Relaxed structures from a DFT study of N on O's site in amorphous In-Ga oxide (In:Ga = 1:2)

They can include metastable forms and reference structures, such as a clean host or a free molecule. Learned potentials proposed many of the starting structures, and made any amorphous part.

A periodic cell (Ga48In24NO107, charge -1), relaxed in r2SCAN:
180
Lattice="13.1812 0 0 0 13.1812 0 0 0 13.1812" pbc="T T T"
O 5.889 10.78 0.013
Ga 8.208 0.585 0.235
In 1.284 8.673 0.186
O 8.024 8.655 0.213
In 3.717 10.853 0.18
O 1.611 1.961 0.496
O 2.977 4.558 0.645
O 7.889 5.29 0.614
O 5.205 7.275 0.839
O 8.532 12.09 0.913
O 8.717 2.167 1.05
Ga 9.667 8.76 0.962
Ga 4.815 0.558 1.052
In 6.979 3.428 1.077
In 11.8 6.559 1.063
O 3.219 12.716 1.08
O 1.669 10.52 1.39
Ga 10.502 11.818 1.408
In 7.213 7.081 1.471
Ga 6.888 11.367 1.473
Ga 0.784 12.115 1.613
O 4.609 2.283 1.726
In 10.733 2.171 1.872
O 9.431 7.253 2.004
O 12.31 11.333 1.997
O 2.151 8.023 2.094
O 10.078 10.1 2.175
Ga 1.253 2.034 2.291
Ga 2.38 4.845 2.319
O 12.48 8.064 2.313
O 4.191 10.048 2.256
O 5.703 12.582 2.311
O 12.733 2.824 2.355
O 10.443 0.141 2.478
O 11.051 5.124 2.537
O 0.639 5.571 2.479
O 7.242 10.044 2.619
In 4.294 7.771 2.692
O 1.066 0.285 2.882
Ga 12.115 9.788 2.998
O 6.599 3.539 3.099
Ga 2.373 9.903 3.107
O 2.341 3.2 3.231
Ga 12.592 4.416 3.283
O 3.521 5.841 3.321
O 6.261 7.375 3.323
Ga 0.834 7.483 3.287
Ga 4.662 11.438 3.394
Ga 9.914 6.238 3.515
Ga 8.723 10.164 3.633
In 4.662 2.775 3.714
O 10.207 2.346 3.91
O 0.664 9.542 3.894
O 2.891 11.607 4.011
O 8.292 5.691 4.143
Ga 9.593 0.365 4.157
O 7.894 1.111 4.175
In 8.135 3.365 4.447
O 3.388 8.826 4.361
O 8.794 8.561 4.561
O 11.253 9.959 4.609
O 8.866 11.721 4.583
Ga 1.709 12.91 4.561
Ga 7.453 7.265 4.675
O 10.962 6.95 4.819
O 5.838 11.498 4.796
Ga 6.66 0.035 4.933
O 5.037 1 4.886
O 1.12 6.769 4.935
O 12.345 4.37 5.089
O 4.467 4.04 5.327
In 2.902 5.505 5.286
O 0.286 12.188 5.442
Ga 11.165 2.943 5.548
O 2.37 1.1 5.596
O 12.608 1.706 5.579
Ga 10.485 8.574 5.645
O 9.602 3.965 5.787
O 10.308 0.251 5.918
In 13.061 10.149 5.879
In 12.564 6.273 6.046
Ga 3.154 8.729 6.15
Ga 12.123 13.145 6.296
O 7.202 3.173 6.42
O 1.652 4.364 6.447
O 6.879 7.589 6.428
Ga 3.969 0.858 6.496
O 3.74 6.973 6.519
O 12.188 8.37 6.587
In 1.002 2.393 6.74
In 9.309 11.679 6.747
O 7.204 12.78 6.723
Ga 5.472 3.669 6.816
O 1.698 9.631 6.793
In 5.631 11.125 6.819
O 9.444 9.529 6.927
O 11.601 11.328 7.131
O 4.524 9.431 7.211
Ga 5.399 6.841 7.342
Ga 8.882 3.375 7.392
O 4.929 2.058 7.497
O 4.301 12.534 7.5
O 10.832 2.816 7.558
Ga 7.96 8.705 7.611
O 5.387 5.101 7.933
O 10.698 6.86 7.93
O 0.329 6.432 7.988
O 12.245 0.597 8.052
O 7.196 10.37 8.075
In 6.717 1.123 8.23
Ga 1.338 4.922 8.207
O 1.995 1.49 8.349
O 8.724 1.693 8.27
O 0.174 3.513 8.507
Ga 12.222 7.82 8.472
Ga 10.445 1.023 8.56
Ga 1.504 9.951 8.645
O 8.576 4.631 8.724
O 12.88 9.607 8.886
O 1.81 11.741 8.929
O 9.908 12.363 8.94
Ga 11.652 3.509 9.046
O 2.807 4.204 9.001
O 5.484 7.582 9.025
O 8.211 7.57 8.972
Ga 11.609 11.05 8.995
Ga 4.344 9.021 9.103
Ga 9.619 6.167 9.229
In 0.635 0.224 9.356
O 2.619 8.826 9.453
In 3.703 12.313 9.648
Ga 6.735 11.185 9.713
O 6.52 2.619 9.79
O 4.988 10.605 9.827
O 6.491 12.974 9.839
Ga 2.741 2.432 9.873
O 10.995 4.925 9.926
O 4.078 1.138 9.974
In 4.456 5.089 9.996
O 11.098 2.013 10.126
Ga 7.598 4.004 10.18
Ga 7.023 7.091 10.308
O 12.038 7.569 10.356
O 10.646 10.136 10.376
O 12.409 12.186 10.357
O 6.44 5.367 10.602
O 1.379 1.344 11.026
O 8.834 6.43 11.015
O 7.866 10.662 11.057
In 9.612 11.867 11.07
N 3.526 6.511 11.195
In 5.695 1.435 11.293
O 3.332 3.56 11.345
In 12.226 5.792 11.333
Ga 11.647 8.989 11.427
O 0.408 4.256 11.539
O 6.08 8.229 11.474
Ga 10.033 2.201 11.632
O 8.807 3.593 11.587
O 9.055 0.623 11.748
O 3.023 12.008 11.662
In 2.103 5.354 12.081
O 13.156 9.844 12.139
Ga 12.682 11.628 12.098
In 0.096 2.38 12.342
Ga 4.452 7.587 12.346
Ga 6.953 9.615 12.282
Ga 9.114 5.288 12.417
Ga 2.369 0.334 12.585
O 3.99 1.306 12.623
O 5.79 3.319 12.618
O 3.237 8.965 12.7
O 10.924 11.736 12.77
O 10.895 5.309 12.868
O 0.393 6.766 12.884
O 11.322 2.179 12.983
O 10.982 8.274 13.002
O 6.416 0.57 13.116
Ga 3.982 3.13 13.114
O 0.539 12.788 13.074

A periodic cell (Ga48In24NO107, charge -1), relaxed in HSE06:
180
Lattice="13.1812 0 0 0 13.1812 0 0 0 13.1812" pbc="T T T"
O 5.894 10.769 0.01
Ga 8.197 0.581 0.221
In 1.308 8.685 0.171
O 8.022 8.659 0.216
In 3.728 10.866 0.178
O 1.58 1.938 0.509
O 7.894 5.307 0.604
O 2.971 4.542 0.652
O 5.201 7.288 0.846
O 8.523 12.095 0.91
O 8.726 2.156 1.034
In 11.841 6.573 1.047
Ga 9.662 8.751 0.971
Ga 4.816 0.566 1.055
In 7.022 3.444 1.073
O 3.235 12.716 1.072
O 1.671 10.523 1.396
Ga 10.496 11.807 1.404
In 7.205 7.091 1.467
Ga 6.885 11.368 1.467
Ga 0.773 12.107 1.618
O 4.604 2.277 1.744
In 10.738 2.139 1.865
O 9.381 7.274 2.028
O 12.303 11.323 2
O 2.152 8.031 2.083
O 10.066 10.101 2.171
Ga 1.238 2.025 2.303
Ga 2.38 4.828 2.328
O 12.468 8.052 2.344
O 4.191 10.051 2.257
O 5.701 12.578 2.303
O 12.718 2.822 2.355
O 10.44 0.131 2.472
O 11.07 5.18 2.526
O 0.647 5.564 2.469
O 7.236 10.062 2.626
In 4.293 7.771 2.698
O 1.068 0.274 2.891
Ga 12.125 9.784 3.006
O 6.632 3.52 3.084
Ga 2.377 9.908 3.103
O 2.328 3.19 3.228
Ga 12.585 4.425 3.266
O 3.507 5.846 3.323
O 6.26 7.366 3.317
Ga 0.848 7.481 3.275
Ga 4.668 11.438 3.391
Ga 9.913 6.259 3.512
Ga 8.717 10.162 3.631
In 4.705 2.766 3.713
O 10.223 2.343 3.895
O 0.668 9.546 3.893
O 2.898 11.608 4.007
Ga 9.602 0.365 4.154
O 7.91 1.111 4.201
O 8.303 5.693 4.152
In 8.149 3.372 4.447
O 3.382 8.824 4.351
O 8.783 8.569 4.569
O 11.259 9.95 4.61
O 8.877 11.717 4.579
Ga 1.715 12.901 4.572
Ga 7.453 7.261 4.67
O 10.932 6.948 4.849
O 5.83 11.509 4.803
O 5.062 1.004 4.887
O 1.124 6.759 4.917
Ga 6.679 0.029 4.952
O 12.344 4.384 5.072
O 4.47 4.023 5.313
In 2.913 5.498 5.284
Ga 11.182 2.945 5.542
O 0.29 12.185 5.457
O 2.385 1.074 5.624
O 12.626 1.715 5.606
Ga 10.476 8.581 5.654
O 9.616 3.943 5.779
O 10.332 0.235 5.898
In 13.054 10.148 5.876
In 12.572 6.295 6.013
Ga 3.146 8.734 6.139
Ga 12.136 13.151 6.307
O 7.211 3.234 6.394
O 1.683 4.35 6.449
O 6.867 7.582 6.421
Ga 4.003 0.85 6.49
O 3.738 6.979 6.495
O 12.181 8.373 6.584
In 1.027 2.393 6.747
In 9.341 11.677 6.723
O 7.219 12.753 6.732
Ga 5.48 3.667 6.805
O 1.69 9.637 6.783
In 5.631 11.12 6.816
O 9.417 9.54 6.922
O 11.593 11.325 7.136
O 4.51 9.439 7.198
Ga 5.388 6.839 7.331
Ga 8.88 3.365 7.379
O 4.98 2.042 7.487
O 4.322 12.535 7.505
O 10.824 2.803 7.554
Ga 7.945 8.7 7.608
O 5.337 5.098 7.916
O 0.298 6.42 7.955
O 10.666 6.918 7.971
O 12.242 0.578 8.068
O 7.15 10.337 8.087
O 8.721 1.666 8.211
Ga 1.316 4.92 8.192
In 6.731 1.088 8.254
O 1.976 1.513 8.376
O 0.15 3.522 8.48
Ga 12.218 7.822 8.473
Ga 10.441 1.019 8.563
Ga 1.499 9.963 8.635
O 8.587 4.605 8.73
O 12.877 9.613 8.873
O 1.823 11.749 8.938
Ga 11.635 3.509 9.033
O 2.761 4.232 9.044
O 8.169 7.549 8.957
O 5.443 7.567 9.02
Ga 11.611 11.057 9.002
O 9.915 12.361 8.955
Ga 4.329 9.026 9.084
Ga 9.599 6.163 9.228
In 0.642 0.224 9.363
O 2.608 8.827 9.427
Ga 6.715 11.164 9.715
In 3.71 12.321 9.656
O 6.582 2.563 9.825
O 4.966 10.597 9.829
O 6.459 12.949 9.838
Ga 2.73 2.443 9.897
O 11.009 4.94 9.912
O 4.067 1.146 9.983
In 4.419 5.132 9.982
O 11.069 2.024 10.117
Ga 7.597 3.996 10.187
Ga 6.997 7.075 10.298
O 12.089 7.575 10.369
O 10.663 10.139 10.395
O 12.432 12.177 10.358
O 6.414 5.348 10.563
O 1.363 1.355 11.036
O 8.808 6.417 11.001
O 7.862 10.661 11.052
In 9.61 11.857 11.07
N 3.519 6.513 11.227
In 5.674 1.437 11.3
In 12.231 5.792 11.323
O 3.352 3.57 11.351
Ga 11.658 8.982 11.437
O 6.084 8.221 11.473
Ga 10.03 2.198 11.637
O 8.82 3.603 11.591
O 0.412 4.273 11.573
O 3.042 12.029 11.668
O 9.066 0.614 11.751
In 2.112 5.35 12.098
Ga 12.678 11.625 12.099
O 13.152 9.844 12.159
Ga 6.958 9.608 12.277
In 0.101 2.395 12.353
Ga 9.123 5.299 12.412
Ga 4.453 7.6 12.353
Ga 2.368 0.338 12.599
O 3.981 1.327 12.637
O 5.808 3.311 12.648
O 3.247 8.988 12.695
O 10.921 11.742 12.767
O 10.9 5.351 12.856
O 0.405 6.786 12.888
O 11.33 2.189 12.977
O 10.981 8.276 13.013
O 6.406 0.566 13.104
Ga 4.004 3.144 13.123
O 0.546 12.766 13.078
